Relaxed structures: Cs2LiSb

In Cs2LiSb, one Sb atom in 8 was replaced by P, Ge or Se. All runs used one cell of 32 atoms, in which the atoms and the lattice relaxed.

P substituting for Sb in Cs2LiSb (Cmcm), 1 in 8, relaxed in r2SCAN:
{"group": "Amm2", "cell": {"a": 11.669, "b": 13.493, "c": 17.431}, "sites": [["Cs", "4c", 0.1672, 0, 0.5556], ["Cs", "4c", 0.1734, 0, 0.0571], ["Cs", "4c", 0.3336, 0, 0.3055], ["Cs", "4c", 0.3363, 0, 0.8103], ["Cs", "8f", 0.1659, 0.2498, 0.6965], ["Cs", "8f", 0.3357, 0.2452, 0.9467], ["Li", "4d", 0, 0.1239, 0.8768], ["Li", "4d", 0, 0.1256, 0.3762], ["Li", "4e", 0.5, 0.1139, 0.114], ["Li", "4e", 0.5, 0.1244, 0.6232], ["P", "2b", 0.5, 0, 0.0066], ["Sb", "2a", 0, 0, 0.2578], ["Sb", "2a", 0, 0, 0.758], ["Sb", "2b", 0.5, 0, 0.5044], ["Sb", "4d", 0, 0.2488, 0.9949], ["Sb", "4e", 0.5, 0.2442, 0.2368]]}

P substituting for Sb in Cs2LiSb (Cmcm), 1 in 8, relaxed in PBEsol:
{"group": "Amm2", "cell": {"a": 11.455, "b": 13.182, "c": 17.226}, "sites": [["Cs", "4c", 0.168, 0, 0.5555], ["Cs", "4c", 0.174, 0, 0.0567], ["Cs", "4c", 0.3328, 0, 0.305], ["Cs", "4c", 0.3357, 0, 0.8102], ["Cs", "8f", 0.1666, 0.2497, 0.6965], ["Cs", "8f", 0.3351, 0.245, 0.9467], ["Li", "4d", 0, 0.124, 0.8768], ["Li", "4d", 0, 0.1256, 0.3761], ["Li", "4e", 0.5, 0.1148, 0.1144], ["Li", "4e", 0.5, 0.124, 0.6232], ["P", "2b", 0.5, 0, 0.0048], ["Sb", "2a", 0, 0, 0.255], ["Sb", "2a", 0, 0, 0.7554], ["Sb", "2b", 0.5, 0, 0.5016], ["Sb", "4d", 0, 0.2489, 0.9975], ["Sb", "4e", 0.5, 0.2448, 0.2397]]}

Ge substituting for Sb in Cs2LiSb (Cmcm), 1 in 8, spin-polarized, relaxed in r2SCAN:
{"group": "Amm2", "cell": {"a": 11.657, "b": 13.551, "c": 17.702}, "sites": [["Cs", "4c", 0.1668, 0, 0.5556], ["Cs", "4c", 0.1732, 0, 0.0556], ["Cs", "4c", 0.3342, 0, 0.3041], ["Cs", "4c", 0.3344, 0, 0.808], ["Cs", "8f", 0.1667, 0.2495, 0.6942], ["Cs", "8f", 0.3347, 0.2487, 0.4439], ["Ge", "2b", 0.5, 0, 0.0114], ["Li", "4d", 0, 0.1241, 0.875], ["Li", "4d", 0, 0.1258, 0.3746], ["Li", "4e", 0.5, 0.1244, 0.1253], ["Li", "4e", 0.5, 0.1247, 0.6245], ["Sb", "2a", 0, 0, 0.2568], ["Sb", "2a", 0, 0, 0.757], ["Sb", "2b", 0.5, 0, 0.5062], ["Sb", "4d", 0, 0.2487, 0.9926], ["Sb", "4e", 0.5, 0.2481, 0.7429]]}

Ge substituting for Sb in Cs2LiSb (Cmcm), 1 in 8, spin-polarized, relaxed in PBEsol:
{"group": "Amm2", "cell": {"a": 11.449, "b": 13.243, "c": 17.475}, "sites": [["Cs", "4c", 0.1675, 0, 0.5552], ["Cs", "4c", 0.1738, 0, 0.0556], ["Cs", "4c", 0.3336, 0, 0.304], ["Cs", "4c", 0.3339, 0, 0.8073], ["Cs", "8f", 0.1674, 0.2495, 0.6945], ["Cs", "8f", 0.3342, 0.2491, 0.4442], ["Ge", "2b", 0.5, 0, 0.0084], ["Li", "4d", 0, 0.124, 0.8751], ["Li", "4d", 0, 0.1259, 0.3746], ["Li", "4e", 0.5, 0.1244, 0.1252], ["Li", "4e", 0.5, 0.125, 0.6243], ["Sb", "2a", 0, 0, 0.2541], ["Sb", "2a", 0, 0, 0.7544], ["Sb", "2b", 0.5, 0, 0.5036], ["Sb", "4d", 0, 0.2487, 0.9954], ["Sb", "4e", 0.5, 0.2483, 0.7456]]}

Se substituting for Sb in Cs2LiSb (Cmcm), 1 in 8, relaxed in r2SCAN:
{"group": "Amm2", "cell": {"a": 11.694, "b": 13.401, "c": 17.634}, "sites": [["Cs", "4c", 0.1664, 0, 0.5553], ["Cs", "4c", 0.1699, 0, 0.0588], ["Cs", "4c", 0.3315, 0, 0.8021], ["Cs", "4c", 0.3316, 0, 0.309], ["Cs", "8f", 0.165, 0.2499, 0.1957], ["Cs", "8f", 0.3322, 0.2483, 0.9454], ["Li", "4d", 0, 0.1228, 0.8758], ["Li", "4d", 0, 0.1266, 0.3759], ["Li", "4e", 0.5, 0.1189, 0.1194], ["Li", "4e", 0.5, 0.1257, 0.6231], ["Sb", "2a", 0, 0, 0.2573], ["Sb", "2a", 0, 0, 0.7557], ["Sb", "2b", 0.5, 0, 0.505], ["Sb", "4d", 0, 0.247, 0.9948], ["Sb", "4e", 0.5, 0.2446, 0.2392], ["Se", "2b", 0.5, 0, 0.0108]]}

Se substituting for Sb in Cs2LiSb (Cmcm), 1 in 8, relaxed in PBEsol:
{"group": "Amm2", "cell": {"a": 11.483, "b": 13.147, "c": 17.341}, "sites": [["Cs", "4c", 0.1672, 0, 0.5546], ["Cs", "4c", 0.1704, 0, 0.058], ["Cs", "4c", 0.3307, 0, 0.8019], ["Cs", "4c", 0.3307, 0, 0.3088], ["Cs", "8f", 0.1658, 0.2498, 0.1959], ["Cs", "8f", 0.3319, 0.248, 0.9459], ["Li", "4d", 0, 0.1229, 0.8754], ["Li", "4d", 0, 0.1265, 0.3755], ["Li", "4e", 0.5, 0.1192, 0.1197], ["Li", "4e", 0.5, 0.1256, 0.6237], ["Sb", "2a", 0, 0, 0.2542], ["Sb", "2a", 0, 0, 0.7527], ["Sb", "2b", 0.5, 0, 0.5028], ["Sb", "4d", 0, 0.2471, 0.9972], ["Sb", "4e", 0.5, 0.2448, 0.2425], ["Se", "2b", 0.5, 0, 0.0087]]}
